Relaxed surfaces of TaW7 (Im-3m)

Miller indices refer to the conventional cell with roughly a = 6.4 Å. A slab's termination, or an adsorbate's site, needn't be the most stable one. Unless it was free, the lattice is the bulk crystal's, which may come from another functional.

A (110) slab with Cl added as an adsorbate (ClTa2W14), relaxed in RPBE with the first 8 atoms held:
17
Lattice="5.559 0 0 -1.853 5.2411 0 0 0 21.7084" pbc="T T F"
W 0.916 1.295 6.259
W 3.7 1.314 6.289
W 0.006 3.927 6.289
W 2.79 3.946 6.259
W 0 0 8.469
W 2.78 0 8.469
W -0.927 2.621 8.469
Ta 1.853 2.621 8.469
W 2.791 3.925 10.731
W 0.925 1.312 10.756
W 3.72 1.302 10.759
W -0.014 3.931 10.766
W 1.916 2.622 12.935
W 0.959 5.222 12.882
W 4.574 2.637 12.953
Ta -1.841 5.212 13.063
Cl 0.342 1.794 14.918

A (110) slab with Cl added as an adsorbate (ClTa2W14), relaxed in RPBE with the first 8 atoms held:
17
Lattice="5.559 0 0 -1.853 5.2411 0 0 0 21.7084" pbc="T T F"
Ta 0 0 6.192
W 2.78 0 6.301
W -0.927 2.621 6.301
W 1.853 2.621 6.293
W 0.927 1.31 8.469
W 3.706 1.31 8.469
W 0 3.931 8.469
W 2.78 3.931 8.469
W -1.84 5.231 10.73
W -0.92 2.622 10.762
Ta 1.856 2.619 10.755
W 0.927 5.235 10.761
W 3.749 1.28 12.892
W 0.947 1.255 12.984
W 2.838 3.929 12.985
W -0.059 3.972 12.962
Cl 1.248 3.046 14.886

A (110) slab with Cl added as an adsorbate (ClTa2W14), relaxed in RPBE with the first 8 atoms held:
17
Lattice="5.559 0 0 -1.853 5.2411 0 0 0 21.7084" pbc="T T F"
W 0.916 1.295 6.259
W 3.7 1.314 6.289
W 0.006 3.927 6.289
W 2.79 3.946 6.259
W 0 0 8.469
W 2.78 0 8.469
W -0.927 2.621 8.469
Ta 1.853 2.621 8.469
W 0 3.931 10.731
W 0.931 1.313 10.759
W 3.714 1.305 10.751
W 2.778 3.926 10.759
W -0.894 2.593 12.936
W 0.963 5.22 12.936
W 1.787 2.667 12.965
Ta -1.814 5.214 12.997
Cl 3.123 1.723 14.88

A (110) slab with Cl added as an adsorbate (ClTa2W14), relaxed in RPBE with the first 8 atoms held:
17
Lattice="5.559 0 0 -1.853 5.2411 0 0 0 21.7084" pbc="T T F"
W 0.916 1.295 6.259
W 3.7 1.314 6.289
W 0.006 3.927 6.289
W 2.79 3.946 6.259
W 0 0 8.469
W 2.78 0 8.469
W -0.927 2.621 8.469
Ta 1.853 2.621 8.469
W 0.926 1.31 10.749
W 2.78 3.931 10.749
W 3.741 1.286 10.764
W -0.035 3.955 10.764
W 2.78 0 12.894
W -0.927 2.621 12.894
W 1.853 2.621 12.853
Ta 0 0 13.289
Cl 0 0 15.626
